Relaxed crystal structures

Mn4Te3Se (I-42m), relaxed in r2SCAN:
{"group": "I-42m", "cell": {"a": 6.179, "c": 12.412}, "sites": [["Te", "4d", 0, 0.5, 0.25], ["Se", "2a", 0, 0, 0], ["Te", "2b", 0, 0, 0.5], ["Mn", "8i", 0.2367, 0.2367, 0.1193]]}

Li2Mg2Mn3As4 (I-42m), relaxed in r2SCAN:
{"group": "I-42m", "cell": {"a": 6.107, "c": 11.917}, "sites": [["Li", "4d", 0, 0.5, 0.25], ["Mg", "4e", 0, 0, 0.2659], ["Mn", "2a", 0, 0, 0], ["Mn", "4c", 0, 0.5, 0], ["As", "8i", 0.2387, 0.2387, 0.1224]]}

LiMn4AlAs4 (I-42m), relaxed in r2SCAN:
{"group": "I-42m", "cell": {"a": 5.839, "c": 12.064}, "sites": [["Mn", "4d", 0, 0.5, 0.25], ["Mn", "4e", 0, 0, 0.261], ["Al", "2a", 0, 0, 0], ["Li", "2b", 0, 0, 0.5], ["As", "8i", 0.2365, 0.2365, 0.1275]]}

MgMn4ZnAs4 (I-42m), relaxed in r2SCAN:
{"group": "I-42m", "cell": {"a": 5.849, "c": 12.229}, "sites": [["Mn", "4d", 0, 0.5, 0.25], ["Mn", "4e", 0, 0, 0.2515], ["Zn", "2a", 0, 0, 0], ["Mg", "2b", 0, 0, 0.5], ["As", "8i", 0.2437, 0.2437, 0.1285]]}

MgMn4BeAs4 (I-42m), relaxed in r2SCAN:
{"group": "I-42m", "cell": {"a": 5.76, "c": 11.928}, "sites": [["Mn", "4d", 0, 0.5, 0.25], ["Mn", "4e", 0, 0, 0.258], ["Be", "2a", 0, 0, 0], ["Mg", "2b", 0, 0, 0.5], ["As", "8i", 0.232, 0.232, 0.1222]]}

LiMn4GaAs4 (I-42m), relaxed in r2SCAN:
{"group": "I-42m", "cell": {"a": 5.845, "c": 12.154}, "sites": [["Mn", "4d", 0, 0.5, 0.25], ["Mn", "4e", 0, 0, 0.2618], ["Ga", "2a", 0, 0, 0], ["Li", "2b", 0, 0, 0.5], ["As", "8i", 0.236, 0.236, 0.1292]]}

MgMn2As2 (P-3m1), relaxed in r2SCAN:
{"group": "P-3m1", "cell": {"a": 4.122, "c": 6.627}, "sites": [["Mg", "1a", 0, 0, 0], ["Mn", "2d", "1/3", "2/3", 0.6303], ["As", "2d", "1/3", "2/3", 0.2401]]}
